Relaxed structures from a DFT study of the reaction NH3(g) → NH2* + H* (dissociative adsorption; NH2 goes to the Si atom and H to the Ge atom) at the two atoms of one dimer (bare Si and bare Ge) on otherwise H-covered Si(001)-2×1

They can include metastable forms and reference structures, such as a clean host or a free molecule. Learned potentials proposed many of the starting structures, and made any amorphous part.

A slab (GeH49NSi111), relaxed in r2SCAN+rVV10 with the first 64 atoms held:
162
Lattice="15.3748 0 0 0 15.3748 0 0 0 25" pbc="T T F"
H 1.922 0.789 6
H 5.766 0.789 6
H 9.609 0.789 6
H 13.453 0.789 6
H 1.922 3.055 6
H 5.766 3.055 6
H 9.609 3.055 6
H 13.453 3.055 6
H 1.922 4.633 6
H 5.766 4.633 6
H 9.609 4.633 6
H 13.453 4.633 6
H 1.922 6.899 6
H 5.766 6.899 6
H 9.609 6.899 6
H 13.453 6.899 6
H 1.922 8.476 6
H 5.766 8.476 6
H 9.609 8.476 6
H 13.453 8.476 6
H 1.922 10.742 6
H 5.766 10.742 6
H 9.609 10.742 6
H 13.453 10.742 6
H 1.922 12.32 6
H 5.766 12.32 6
H 9.609 12.32 6
H 13.453 12.32 6
H 1.922 14.586 6
H 5.766 14.586 6
H 9.609 14.586 6
H 13.453 14.586 6
Si 1.922 1.922 6.968
Si 5.766 1.922 6.968
Si 9.609 1.922 6.968
Si 13.453 1.922 6.968
Si 1.922 5.766 6.968
Si 5.766 5.766 6.968
Si 9.609 5.766 6.968
Si 13.453 5.766 6.968
Si 1.922 9.609 6.968
Si 5.766 9.609 6.968
Si 9.609 9.609 6.968
Si 13.453 9.609 6.968
Si 1.922 13.453 6.968
Si 5.766 13.453 6.968
Si 9.609 13.453 6.968
Si 13.453 13.453 6.968
Si 0 1.922 8.327
Si 3.844 1.922 8.327
Si 7.687 1.922 8.327
Si 11.531 1.922 8.327
Si 0 5.766 8.327
Si 3.844 5.766 8.327
Si 7.687 5.766 8.327
Si 11.531 5.766 8.327
Si 0 9.609 8.327
Si 3.844 9.609 8.327
Si 7.687 9.609 8.327
Si 11.531 9.609 8.327
Si 0 13.453 8.327
Si 3.844 13.453 8.327
Si 7.687 13.453 8.327
Si 11.531 13.453 8.327
Si 3.878 0 9.685
Si 7.657 0 9.684
Si 11.564 0 9.685
Si 15.342 0 9.683
Si 3.874 3.843 9.682
Si 7.657 3.843 9.682
Si 11.566 3.843 9.684
Si 15.336 3.845 9.687
Si 3.874 7.687 9.682
Si 7.662 7.687 9.684
Si 11.569 7.688 9.685
Si 15.337 7.688 9.685
Si 3.874 11.532 9.682
Si 7.658 11.532 9.682
Si 11.566 11.531 9.685
Si 15.336 11.53 9.686
Si 1.922 0 10.958
Si 9.609 0 10.961
Si 1.919 3.844 10.957
Si 9.611 3.846 10.956
Si 1.919 7.687 10.955
Si 9.615 7.688 10.96
Si 1.919 11.531 10.957
Si 9.611 11.528 10.957
Si 5.769 0 11.127
Si 13.455 0 11.125
Si 5.765 3.838 11.117
Si 13.449 3.854 11.136
Si 5.768 7.687 11.115
Si 13.454 7.688 11.136
Si 5.765 11.536 11.117
Si 13.449 11.521 11.135
Si 1.921 1.922 12.274
Si 9.613 1.925 12.274
Si 1.915 5.766 12.272
Si 9.651 5.766 12.275
Si 1.915 9.608 12.272
Si 9.65 9.609 12.277
Si 1.921 13.452 12.274
Si 9.614 13.45 12.274
Si 5.768 1.923 12.528
Si 13.452 1.923 12.524
Si 5.764 5.763 12.509
Si 13.428 5.772 12.548
Si 5.764 9.612 12.511
Si 13.427 9.603 12.548
Si 5.768 13.451 12.528
Si 13.452 13.452 12.524
Si 7.803 5.75 13.73
Si 7.802 9.625 13.734
Si 0.107 1.922 13.767
Si 3.736 1.921 13.765
Si 7.8 1.924 13.77
Si 11.425 1.925 13.769
Si 0.102 5.768 13.767
Si 3.737 5.76 13.756
Si 11.412 5.845 13.819
Si 11.412 9.53 13.82
Si 0.102 9.606 13.766
Si 3.737 9.615 13.756
Si 11.425 13.45 13.769
Si 0.108 13.452 13.767
Si 3.736 13.454 13.765
Si 7.8 13.452 13.769
Si 8.582 7.686 14.803
Si 0.718 0 14.985
Si 3.126 0 14.986
Si 8.412 0 14.989
Si 10.821 0 14.984
Si 0.716 3.847 14.985
Si 3.124 3.843 14.982
Si 8.438 3.85 14.975
Si 10.847 3.867 14.969
Si 0.72 7.687 14.989
Si 3.131 7.687 14.968
Si 0.716 11.528 14.985
Si 3.124 11.532 14.981
Si 8.437 11.527 14.976
Si 10.847 11.508 14.969
Ge 10.979 7.687 15.388
H 0.185 0 16.381
H 3.663 0.001 16.38
H 7.875 0 16.384
H 11.351 0 16.381
H 0.189 3.843 16.382
H 3.665 3.85 16.376
H 11.345 3.838 16.378
H 7.89 3.879 16.37
H 0.206 7.687 16.391
H 3.694 7.688 16.36
H 6.65 7.719 16.442
H 0.189 11.53 16.382
H 3.665 11.525 16.375
H 7.889 11.502 16.371
H 11.346 11.538 16.378
N 7.663 7.678 16.546
H 7.895 6.831 17.061
H 7.959 8.475 17.107

A slab (GeH49NSi111), relaxed in r2SCAN+rVV10 with the first 64 atoms held:
162
Lattice="15.3748 0 0 0 15.3748 0 0 0 25" pbc="T T F"
H 1.922 0.789 6
H 5.766 0.789 6
H 9.609 0.789 6
H 13.453 0.789 6
H 1.922 3.055 6
H 5.766 3.055 6
H 9.609 3.055 6
H 13.453 3.055 6
H 1.922 4.633 6
H 5.766 4.633 6
H 9.609 4.633 6
H 13.453 4.633 6
H 1.922 6.899 6
H 5.766 6.899 6
H 9.609 6.899 6
H 13.453 6.899 6
H 1.922 8.476 6
H 5.766 8.476 6
H 9.609 8.476 6
H 13.453 8.476 6
H 1.922 10.742 6
H 5.766 10.742 6
H 9.609 10.742 6
H 13.453 10.742 6
H 1.922 12.32 6
H 5.766 12.32 6
H 9.609 12.32 6
H 13.453 12.32 6
H 1.922 14.586 6
H 5.766 14.586 6
H 9.609 14.586 6
H 13.453 14.586 6
Si 1.922 1.922 6.968
Si 5.766 1.922 6.968
Si 9.609 1.922 6.968
Si 13.453 1.922 6.968
Si 1.922 5.766 6.968
Si 5.766 5.766 6.968
Si 9.609 5.766 6.968
Si 13.453 5.766 6.968
Si 1.922 9.609 6.968
Si 5.766 9.609 6.968
Si 9.609 9.609 6.968
Si 13.453 9.609 6.968
Si 1.922 13.453 6.968
Si 5.766 13.453 6.968
Si 9.609 13.453 6.968
Si 13.453 13.453 6.968
Si 0 1.922 8.327
Si 3.844 1.922 8.327
Si 7.687 1.922 8.327
Si 11.531 1.922 8.327
Si 0 5.766 8.327
Si 3.844 5.766 8.327
Si 7.687 5.766 8.327
Si 11.531 5.766 8.327
Si 0 9.609 8.327
Si 3.844 9.609 8.327
Si 7.687 9.609 8.327
Si 11.531 9.609 8.327
Si 0 13.453 8.327
Si 3.844 13.453 8.327
Si 7.687 13.453 8.327
Si 11.531 13.453 8.327
Si 3.878 0 9.685
Si 7.656 0 9.684
Si 11.564 0 9.685
Si 15.342 0 9.683
Si 3.874 3.843 9.683
Si 7.657 3.843 9.682
Si 11.565 3.843 9.684
Si 15.336 3.845 9.686
Si 3.875 7.687 9.682
Si 7.662 7.687 9.684
Si 11.569 7.687 9.685
Si 15.337 7.687 9.685
Si 3.873 11.532 9.682
Si 7.657 11.532 9.682
Si 11.565 11.531 9.684
Si 15.336 11.53 9.686
Si 1.922 0 10.958
Si 9.609 0 10.961
Si 1.919 3.843 10.956
Si 9.61 3.846 10.957
Si 1.92 7.687 10.955
Si 9.615 7.687 10.96
Si 1.919 11.531 10.957
Si 9.61 11.529 10.957
Si 5.768 0 11.127
Si 13.454 0 11.125
Si 5.765 3.839 11.118
Si 13.449 3.853 11.134
Si 5.768 7.687 11.116
Si 13.454 7.687 11.135
Si 5.765 11.536 11.118
Si 13.45 11.522 11.134
Si 1.921 1.922 12.274
Si 9.613 1.924 12.274
Si 1.916 5.766 12.272
Si 9.651 5.766 12.277
Si 1.916 9.608 12.272
Si 9.651 9.608 12.276
Si 9.613 13.45 12.274
Si 1.921 13.452 12.273
Si 5.768 1.923 12.528
Si 13.451 1.923 12.525
Si 5.764 5.764 12.512
Si 13.429 5.771 12.546
Si 5.763 9.611 12.511
Si 13.429 9.604 12.546
Si 5.768 13.452 12.528
Si 13.451 13.452 12.524
Si 7.804 5.752 13.735
Si 7.803 9.622 13.733
Si 0.108 1.922 13.767
Si 3.736 1.921 13.765
Si 7.8 1.923 13.769
Si 11.424 1.925 13.769
Si 0.102 5.768 13.766
Si 3.736 5.762 13.758
Si 11.415 5.843 13.818
Si 11.415 9.533 13.818
Si 0.103 9.607 13.766
Si 3.736 9.613 13.758
Si 11.424 13.449 13.769
Si 0.107 13.452 13.767
Si 3.736 13.454 13.765
Si 7.799 13.451 13.769
Si 8.581 7.688 14.81
Si 0.717 0 14.985
Si 3.125 0 14.985
Si 8.412 0 14.988
Si 10.821 0 14.984
Si 0.716 3.846 14.984
Si 3.124 3.843 14.981
Si 8.437 3.848 14.976
Si 10.846 3.867 14.97
Si 0.719 7.687 14.987
Si 3.129 7.687 14.971
Si 0.716 11.528 14.984
Si 3.124 11.531 14.981
Si 8.437 11.525 14.975
Si 10.847 11.508 14.97
Ge 10.981 7.688 15.377
H 0.185 0 16.381
H 3.662 0 16.38
H 7.875 -0.001 16.382
H 11.35 0 16.38
H 0.189 3.844 16.382
H 3.665 3.85 16.375
H 11.345 3.837 16.379
H 7.886 3.874 16.37
H 0.202 7.687 16.388
H 3.684 7.687 16.364
H 0.189 11.53 16.382
H 3.665 11.526 16.375
H 7.886 11.496 16.369
H 11.345 11.538 16.379
N 7.718 7.694 16.595
H 7.069 6.918 16.707
H 7.209 8.56 16.76
H 8.446 7.611 17.303
